Relaxed structures from a DFT study of interstitial Al at the Frank partial of vacancy type in Si (Fd-3m)

They can include metastable forms and reference structures, such as a clean host or a free molecule. Learned potentials proposed many of the starting structures, and made any amorphous part.

Carriers that the clean core traps (Si616, charge +2), relaxed in r2SCAN:
616
Lattice="21.269 -20.057 -2.2998 19.0102 20.057 1.6686 0 0 15.3992" pbc="T T T"
Si 31.863 -7.047 -0.556
Si 34.04 -6.045 -0.587
Si 34.051 -3.65 -0.611
Si 29.59 -3.135 -0.61
Si 36.285 -2.787 -0.62
Si 23.002 -13.383 -0.362
Si 23.031 -11.032 -0.366
Si 29.717 -10.589 -0.448
Si 25.259 -10.157 -0.396
Si 25.29 -7.797 -0.395
Si 20.737 -7.301 -0.358
Si 27.479 -6.789 -0.436
Si 20.726 -4.995 -0.353
Si 27.508 -4.409 -0.419
Si 22.927 -4.217 -0.362
Si 18.59 -1.137 -0.365
Si 18.446 -17.277 -0.338
Si 20.719 -16.523 -0.346
Si 20.747 -14.173 -0.341
Si 16.189 -13.326 -0.303
Si 16.201 -10.964 -0.295
Si 18.483 -10.345 -0.329
Si 18.497 -8.026 -0.337
Si 14.019 -6.887 -0.295
Si 14.032 -4.552 -0.333
Si 16.339 -4.174 -0.346
Si 22.748 -1.937 -0.29
Si 11.762 -9.722 -0.196
Si 11.727 -7.332 -0.164
Si 24.856 -1.112 -0.213
Si 7.359 -6.057 -0.085
Si 24.832 1.155 -0.118
Si 7.391 -3.638 -0.044
Si 9.661 -2.89 -0.048
Si 2.826 -0.38 0.041
Si 27.11 1.385 0.044
Si 7.315 0.443 0.126
Si 9.552 -0.349 0.24
Si 30.732 0.364 1.082
Si 32.97 -0.427 1.197
Si 30.736 -3.882 1.321
Si 32.916 -2.863 1.31
Si 13.172 -1.37 1.274
Si 39.709 -0.379 1.304
Si 37.459 0.396 1.281
Si 30.723 -6.315 1.37
Si 15.451 -1.139 1.435
Si 30.624 2.904 1.369
Si 32.893 3.652 1.365
Si 32.925 6.071 1.406
Si 26.373 -13.252 1.535
Si 26.4 -10.875 1.524
Si 28.579 -9.872 1.482
Si 28.616 -7.481 1.478
Si 24.124 -7.138 1.537
Si 26.308 -3.857 1.53
Si 15.427 1.128 1.53
Si 28.556 7.346 1.485
Si 28.521 9.736 1.517
Si 21.868 -17.286 1.576
Si 24.126 -16.487 1.568
Si 17.323 -14.126 1.614
Si 24.147 -14.124 1.56
Si 19.601 -13.425 1.589
Si 19.626 -11.086 1.59
Si 21.88 -10.318 1.563
Si 15.111 -10.102 1.637
Si 21.897 -7.986 1.562
Si 15.105 -7.756 1.624
Si 17.396 -7.247 1.591
Si 17.415 -4.948 1.579
Si 24.12 -4.81 1.554
Si 19.635 -4.23 1.575
Si 12.965 -3.66 1.59
Si 19.602 -1.924 1.569
Si 21.745 -1.149 1.631
Si 17.535 1.953 1.606
Si 26.264 6.902 1.615
Si 24.082 10.978 1.616
Si 24.094 13.341 1.625
Si 12.835 -10.653 1.711
Si 26.064 -1.57 1.716
Si 21.695 1.153 1.681
Si 17.357 4.232 1.678
Si 23.945 4.19 1.665
Si 12.774 4.425 1.737
Si 26.252 4.567 1.653
Si 19.557 5.01 1.67
Si 19.546 7.317 1.676
Si 14.993 7.813 1.713
Si 21.786 8.041 1.656
Si 15.025 10.172 1.715
Si 21.8 10.36 1.65
Si 17.252 11.047 1.686
Si 17.282 13.399 1.683
Si 19.538 14.189 1.663
Si 19.566 16.539 1.669
Si 21.84 17.293 1.661
Si 8.412 -7.001 1.824
Si 10.659 -6.375 1.786
Si 10.66 -3.954 1.834
Si 23.839 1.919 1.787
Si 12.804 6.804 1.753
Si 10.567 10.604 1.766
Si 3.978 -3.551 1.91
Si 6.249 -2.803 1.898
Si 4 2.803 1.943
Si 10.693 3.15 1.93
Si 6.234 3.665 1.933
Si 6.244 6.06 1.908
Si 8.421 7.062 1.874
Si 6.202 -0.389 2.026
Si 27.681 0.133 2.024
Si 3.963 0.41 1.978
Si 10.566 0.685 2.22
Si 29.718 -0.67 2.952
Si 12.604 -0.118 3.143
Si 34.083 0.404 3.146
Si 34.051 -3.65 3.238
Si 29.591 -3.135 3.24
Si 36.285 -2.787 3.23
Si 36.323 -0.394 3.195
Si 31.863 -7.047 3.294
Si 34.04 -6.044 3.262
Si 34.036 2.818 3.273
Si 36.307 3.567 3.262
Si 29.624 3.967 3.335
Si 31.871 7.014 3.348
Si 29.717 -10.588 3.402
Si 27.479 -6.788 3.414
Si 27.509 -4.409 3.431
Si 16.446 -1.903 3.381
Si 29.624 6.388 3.385
Si 18.446 -17.277 3.511
Si 20.719 -16.524 3.503
Si 20.747 -14.174 3.509
Si 23.002 -13.383 3.488
Si 16.189 -13.326 3.547
Si 23.031 -11.032 3.484
Si 18.483 -10.345 3.52
Si 25.259 -10.157 3.454
Si 18.497 -8.026 3.513
Si 25.291 -7.797 3.455
Si 20.737 -7.301 3.492
Si 20.726 -4.994 3.497
Si 14.032 -4.552 3.517
Si 16.339 -4.175 3.503
Si 22.927 -4.216 3.489
Si 18.59 -1.137 3.485
Si 18.54 1.165 3.535
Si 14.22 1.585 3.451
Si 25.178 7.77 3.545
Si 25.172 10.115 3.533
Si 27.447 10.666 3.46
Si 16.201 -10.964 3.555
Si 14.019 -6.888 3.554
Si 22.749 -1.937 3.56
Si 24.857 -1.112 3.636
Si 20.684 1.939 3.597
Si 27.319 3.674 3.58
Si 13.975 3.873 3.638
Si 20.649 4.246 3.592
Si 16.163 4.826 3.613
Si 22.869 4.964 3.589
Si 16.16 7.153 3.63
Si 22.887 7.263 3.578
Si 18.386 8.001 3.606
Si 18.404 10.333 3.606
Si 13.884 10.89 3.645
Si 20.658 11.102 3.58
Si 13.911 13.267 3.635
Si 20.684 13.441 3.583
Si 16.138 14.14 3.611
Si 22.961 14.142 3.558
Si 16.159 16.503 3.605
Si 18.417 17.302 3.597
Si 11.762 -9.723 3.654
Si 11.727 -7.333 3.686
Si 24.834 1.155 3.732
Si 11.668 7.498 3.689
Si 11.705 9.889 3.686
Si 7.359 -6.057 3.765
Si 7.391 -3.638 3.806
Si 9.661 -2.891 3.801
Si 9.549 3.898 3.848
Si 9.562 6.33 3.799
Si 2.826 -0.38 3.891
Si 0.576 0.395 3.869
Si 27.112 1.384 3.894
Si 7.369 2.879 3.861
Si 7.315 0.443 3.975
Si 9.552 -0.349 4.09
Si 30.734 0.363 4.932
Si 32.971 -0.429 5.046
Si 13.173 -1.37 5.123
Si 37.459 0.396 5.131
Si 30.722 -6.314 5.22
Si 30.735 -3.882 5.172
Si 32.917 -2.864 5.16
Si 39.709 -0.379 5.154
Si 30.624 2.904 5.219
Si 32.894 3.652 5.215
Si 28.578 -9.873 5.332
Si 28.616 -7.482 5.328
Si 15.451 -1.139 5.285
Si 32.925 6.071 5.256
Si 28.556 7.345 5.335
Si 21.869 -17.286 5.426
Si 24.126 -16.487 5.418
Si 24.147 -14.124 5.41
Si 19.6 -13.425 5.438
Si 26.373 -13.252 5.385
Si 19.626 -11.086 5.44
Si 26.4 -10.875 5.374
Si 21.88 -10.318 5.413
Si 21.897 -7.986 5.412
Si 17.396 -7.247 5.44
Si 24.123 -7.138 5.387
Si 17.415 -4.948 5.429
Si 24.12 -4.811 5.404
Si 19.634 -4.23 5.425
Si 26.309 -3.858 5.379
Si 12.965 -3.66 5.439
Si 19.602 -1.923 5.419
Si 15.428 1.128 5.38
Si 28.521 9.735 5.367
Si 17.323 -14.127 5.463
Si 15.111 -10.102 5.487
Si 15.105 -7.756 5.474
Si 21.745 -1.149 5.481
Si 21.695 1.153 5.531
Si 17.536 1.953 5.456
Si 17.357 4.232 5.528
Si 23.945 4.19 5.514
Si 26.251 4.566 5.502
Si 19.557 5.01 5.52
Si 26.264 6.901 5.465
Si 19.546 7.317 5.526
Si 21.786 8.041 5.506
Si 21.799 10.36 5.5
Si 17.252 11.047 5.536
Si 24.082 10.978 5.466
Si 24.094 13.34 5.475
Si 17.282 13.399 5.533
Si 19.538 14.189 5.513
Si 19.566 16.539 5.519
Si 21.84 17.293 5.511
Si 12.835 -10.653 5.561
Si 10.658 -6.375 5.636
Si 26.064 -1.571 5.565
Si 23.839 1.918 5.636
Si 12.774 4.425 5.586
Si 12.804 6.804 5.603
Si 14.993 7.813 5.563
Si 15.025 10.172 5.565
Si 10.567 10.604 5.617
Si 8.412 -7.001 5.673
Si 10.66 -3.954 5.684
Si 6.249 -2.803 5.748
Si 8.421 7.062 5.724
Si 3.978 -3.551 5.76
Si 3.963 0.41 5.828
Si 4 2.803 5.793
Si 10.693 3.15 5.78
Si 6.234 3.665 5.783
Si 6.244 6.06 5.758
Si 6.202 -0.389 5.876
Si 27.681 0.132 5.875
Si 10.566 0.685 6.07
Si 29.718 -0.67 6.801
Si 36.323 -0.395 7.045
Si 12.604 -0.118 6.992
Si 34.084 0.403 6.996
Si 31.864 -7.047 7.144
Si 34.04 -6.044 7.112
Si 34.051 -3.65 7.088
Si 29.591 -3.136 7.09
Si 36.286 -2.788 7.079
Si 34.036 2.818 7.123
Si 36.307 3.567 7.112
Si 16.446 -1.903 7.231
Si 29.625 3.967 7.185
Si 29.624 6.388 7.235
Si 31.87 7.014 7.197
Si 23.002 -13.383 7.338
Si 23.031 -11.032 7.334
Si 29.716 -10.589 7.251
Si 25.259 -10.157 7.304
Si 25.29 -7.797 7.304
Si 20.737 -7.301 7.341
Si 27.479 -6.789 7.264
Si 20.726 -4.995 7.346
Si 27.509 -4.41 7.281
Si 22.927 -4.216 7.338
Si 18.59 -1.137 7.335
Si 14.22 1.585 7.301
Si 27.447 10.666 7.309
Si 18.446 -17.277 7.361
Si 20.719 -16.523 7.353
Si 20.747 -14.173 7.359
Si 16.189 -13.326 7.397
Si 16.201 -10.964 7.404
Si 18.483 -10.345 7.37
Si 18.496 -8.026 7.362
Si 14.019 -6.887 7.404
Si 14.032 -4.552 7.366
Si 16.339 -4.174 7.353
Si 22.749 -1.937 7.409
Si 18.54 1.165 7.385
Si 20.683 1.939 7.447
Si 27.32 3.674 7.429
Si 20.649 4.246 7.442
Si 22.869 4.963 7.438
Si 22.886 7.262 7.428
Si 25.178 7.77 7.395
Si 25.171 10.115 7.383
Si 20.657 11.102 7.43
Si 20.684 13.441 7.433
Si 22.961 14.142 7.408
Si 18.417 17.302 7.447
Si 11.762 -9.723 7.504
Si 11.727 -7.333 7.536
Si 24.857 -1.113 7.486
Si 13.975 3.873 7.488
Si 16.163 4.826 7.463
Si 16.16 7.153 7.48
Si 11.668 7.497 7.539
Si 18.386 8.001 7.456
Si 11.705 9.888 7.536
Si 18.403 10.333 7.456
Si 13.883 10.891 7.495
Si 13.911 13.268 7.485
Si 16.138 14.14 7.461
Si 16.159 16.503 7.454
Si 7.359 -6.057 7.615
Si 24.834 1.154 7.581
Si 9.562 6.33 7.649
Si 7.391 -3.638 7.656
Si 9.66 -2.891 7.651
Si 2.826 -0.38 7.741
Si 0.577 0.395 7.718
Si 27.113 1.384 7.743
Si 7.369 2.879 7.711
Si 9.549 3.898 7.698
Si 7.315 0.443 7.825
Si 9.552 -0.349 7.94
Si 30.734 0.364 8.781
Si 32.971 -0.428 8.896
Si 30.736 -3.884 9.021
Si 32.917 -2.864 9.01
Si 13.173 -1.37 8.973
Si 39.709 -0.379 9.004
Si 37.46 0.396 8.981
Si 30.723 -6.316 9.069
Si 15.451 -1.139 9.135
Si 30.624 2.903 9.068
Si 32.894 3.652 9.065
Si 32.924 6.07 9.106
Si 26.373 -13.252 9.235
Si 26.4 -10.875 9.224
Si 28.578 -9.873 9.182
Si 28.616 -7.482 9.178
Si 24.123 -7.138 9.237
Si 26.308 -3.858 9.229
Si 15.427 1.128 9.23
Si 28.556 7.345 9.185
Si 28.521 9.736 9.217
Si 21.869 -17.286 9.275
Si 24.126 -16.487 9.268
Si 17.323 -14.127 9.313
Si 24.147 -14.124 9.26
Si 19.6 -13.426 9.288
Si 19.626 -11.087 9.29
Si 21.88 -10.318 9.263
Si 15.111 -10.102 9.337
Si 21.897 -7.986 9.262
Si 15.105 -7.756 9.324
Si 17.396 -7.248 9.29
Si 17.415 -4.948 9.279
Si 24.12 -4.811 9.254
Si 19.635 -4.23 9.274
Si 12.964 -3.66 9.289
Si 19.602 -1.924 9.269
Si 21.745 -1.149 9.331
Si 17.535 1.953 9.306
Si 26.264 6.901 9.315
Si 24.082 10.978 9.316
Si 24.094 13.34 9.325
Si 12.835 -10.653 9.411
Si 26.063 -1.571 9.416
Si 21.695 1.153 9.381
Si 17.357 4.232 9.378
Si 23.945 4.19 9.364
Si 12.774 4.425 9.436
Si 26.252 4.566 9.352
Si 19.557 5.01 9.37
Si 19.546 7.317 9.376
Si 14.993 7.813 9.412
Si 21.786 8.041 9.356
Si 15.025 10.172 9.414
Si 21.799 10.36 9.35
Si 17.252 11.047 9.386
Si 17.282 13.399 9.383
Si 19.538 14.189 9.362
Si 19.566 16.539 9.369
Si 21.839 17.293 9.36
Si 8.412 -7.001 9.523
Si 10.658 -6.375 9.485
Si 10.66 -3.954 9.534
Si 23.839 1.919 9.486
Si 12.804 6.804 9.453
Si 10.567 10.604 9.466
Si 3.978 -3.551 9.61
Si 6.249 -2.803 9.598
Si 4 2.803 9.643
Si 10.693 3.15 9.63
Si 6.234 3.665 9.633
Si 6.244 6.06 9.608
Si 8.421 7.062 9.574
Si 6.202 -0.389 9.725
Si 27.68 0.133 9.726
Si 3.963 0.41 9.677
Si 10.566 0.685 9.92
Si 29.718 -0.669 10.65
Si 12.604 -0.118 10.842
Si 34.084 0.404 10.846
Si 34.051 -3.65 10.938
Si 29.592 -3.135 10.939
Si 36.285 -2.787 10.93
Si 36.323 -0.394 10.894
Si 31.863 -7.047 10.994
Si 34.04 -6.045 10.962
Si 34.036 2.818 10.973
Si 36.307 3.566 10.961
Si 29.624 3.966 11.035
Si 31.87 7.014 11.047
Si 29.716 -10.589 11.101
Si 27.479 -6.789 11.114
Si 27.51 -4.409 11.131
Si 16.446 -1.903 11.08
Si 29.624 6.388 11.085
Si 18.446 -17.277 11.211
Si 20.719 -16.524 11.203
Si 20.746 -14.174 11.208
Si 23.002 -13.384 11.188
Si 16.189 -13.326 11.246
Si 23.031 -11.032 11.183
Si 18.484 -10.345 11.22
Si 25.258 -10.157 11.154
Si 18.497 -8.026 11.212
Si 25.29 -7.797 11.154
Si 20.737 -7.301 11.191
Si 20.726 -4.994 11.196
Si 14.032 -4.553 11.216
Si 16.339 -4.175 11.203
Si 22.927 -4.216 11.188
Si 18.59 -1.137 11.185
Si 18.539 1.164 11.235
Si 14.22 1.585 11.151
Si 25.178 7.77 11.245
Si 25.171 10.115 11.233
Si 27.447 10.666 11.16
Si 16.201 -10.963 11.254
Si 14.018 -6.888 11.254
Si 22.749 -1.937 11.26
Si 24.857 -1.112 11.337
Si 20.683 1.939 11.297
Si 27.319 3.674 11.279
Si 13.975 3.873 11.337
Si 20.649 4.246 11.292
Si 16.163 4.826 11.312
Si 22.869 4.963 11.288
Si 16.16 7.153 11.33
Si 22.886 7.262 11.278
Si 18.386 8.001 11.305
Si 18.404 10.333 11.306
Si 13.884 10.89 11.345
Si 20.657 11.102 11.28
Si 13.911 13.267 11.335
Si 20.684 13.441 11.283
Si 16.138 14.14 11.311
Si 22.961 14.142 11.258
Si 16.159 16.503 11.304
Si 18.417 17.301 11.297
Si 11.762 -9.723 11.353
Si 11.726 -7.333 11.385
Si 24.834 1.155 11.432
Si 11.668 7.498 11.389
Si 11.705 9.889 11.386
Si 7.359 -6.056 11.464
Si 7.391 -3.638 11.506
Si 9.661 -2.89 11.501
Si 9.549 3.898 11.548
Si 9.562 6.33 11.498
Si 2.826 -0.38 11.591
Si 0.577 0.395 11.568
Si 27.113 1.384 11.595
Si 7.369 2.879 11.561
Si 7.315 0.443 11.675
Si 9.552 -0.349 11.79
Si 30.734 0.363 12.631
Si 32.971 -0.429 12.745
Si 13.172 -1.37 12.823
Si 37.459 0.396 12.831
Si 30.722 -6.313 12.919
Si 30.735 -3.881 12.871
Si 32.917 -2.865 12.86
Si 39.709 -0.379 12.854
Si 30.624 2.902 12.918
Si 32.894 3.652 12.915
Si 28.578 -9.872 13.031
Si 28.616 -7.481 13.027
Si 15.451 -1.139 12.985
Si 32.924 6.071 12.956
Si 28.556 7.345 13.035
Si 21.868 -17.286 13.125
Si 24.126 -16.487 13.117
Si 24.147 -14.124 13.109
Si 19.6 -13.425 13.138
Si 26.373 -13.251 13.085
Si 19.626 -11.087 13.14
Si 26.4 -10.875 13.073
Si 21.88 -10.318 13.113
Si 21.897 -7.986 13.112
Si 17.396 -7.248 13.14
Si 24.123 -7.138 13.086
Si 17.415 -4.948 13.129
Si 24.12 -4.811 13.103
Si 19.634 -4.23 13.124
Si 26.308 -3.858 13.079
Si 12.965 -3.66 13.139
Si 19.601 -1.924 13.119
Si 15.427 1.128 13.08
Si 28.521 9.735 13.066
Si 17.323 -14.127 13.163
Si 15.111 -10.102 13.187
Si 15.105 -7.756 13.174
Si 21.744 -1.149 13.18
Si 21.694 1.153 13.231
Si 17.535 1.953 13.156
Si 17.357 4.232 13.228
Si 23.944 4.19 13.214
Si 26.251 4.566 13.202
Si 19.557 5.01 13.22
Si 26.264 6.901 13.165
Si 19.546 7.317 13.226
Si 21.786 8.041 13.206
Si 21.799 10.36 13.2
Si 17.252 11.047 13.236
Si 24.082 10.978 13.165
Si 24.094 13.341 13.174
Si 17.282 13.399 13.233
Si 19.538 14.189 13.212
Si 19.566 16.539 13.219
Si 21.84 17.293 13.21
Si 12.835 -10.653 13.26
Si 10.658 -6.375 13.335
Si 26.064 -1.57 13.266
Si 23.837 1.918 13.335
Si 12.775 4.425 13.286
Si 12.804 6.804 13.302
Si 14.993 7.813 13.262
Si 15.025 10.172 13.265
Si 10.567 10.604 13.317
Si 8.412 -7.001 13.373
Si 10.66 -3.954 13.384
Si 6.249 -2.803 13.448
Si 8.421 7.062 13.424
Si 3.978 -3.551 13.46
Si 3.963 0.41 13.527
Si 4 2.803 13.492
Si 10.693 3.15 13.479
Si 6.234 3.665 13.483
Si 6.244 6.06 13.458
Si 6.202 -0.389 13.575
Si 27.681 0.133 13.576
Si 10.566 0.685 13.769
Si 29.718 -0.67 14.501
Si 36.322 -0.394 14.744
Si 12.604 -0.118 14.692
Si 34.083 0.404 14.695
Si 34.036 2.818 14.823
Si 36.307 3.566 14.811
Si 16.446 -1.903 14.93
Si 29.624 3.967 14.885
Si 29.625 6.388 14.935
Si 31.871 7.014 14.897
Si 14.22 1.585 15.001
Si 27.447 10.666 15.009
Si 18.539 1.165 15.084
Si 20.683 1.939 15.147
Si 27.319 3.675 15.129
Si 20.649 4.246 15.142
Si 22.869 4.963 15.138
Si 22.886 7.262 15.128
Si 25.178 7.77 15.095
Si 25.172 10.116 15.083
Si 20.658 11.102 15.13
Si 20.684 13.441 15.132
Si 22.961 14.142 15.107
Si 18.417 17.302 15.147
Si 13.975 3.873 15.187
Si 16.163 4.826 15.162
Si 16.16 7.153 15.18
Si 11.668 7.497 15.239
Si 18.386 8.001 15.155
Si 11.705 9.888 15.236
Si 18.404 10.333 15.156
Si 13.884 10.891 15.194
Si 13.911 13.268 15.185
Si 16.138 14.14 15.161
Si 16.159 16.503 15.154
Si 9.562 6.33 15.348
Si 0.577 0.395 15.418
Si 7.369 2.879 15.411
Si 9.549 3.898 15.398
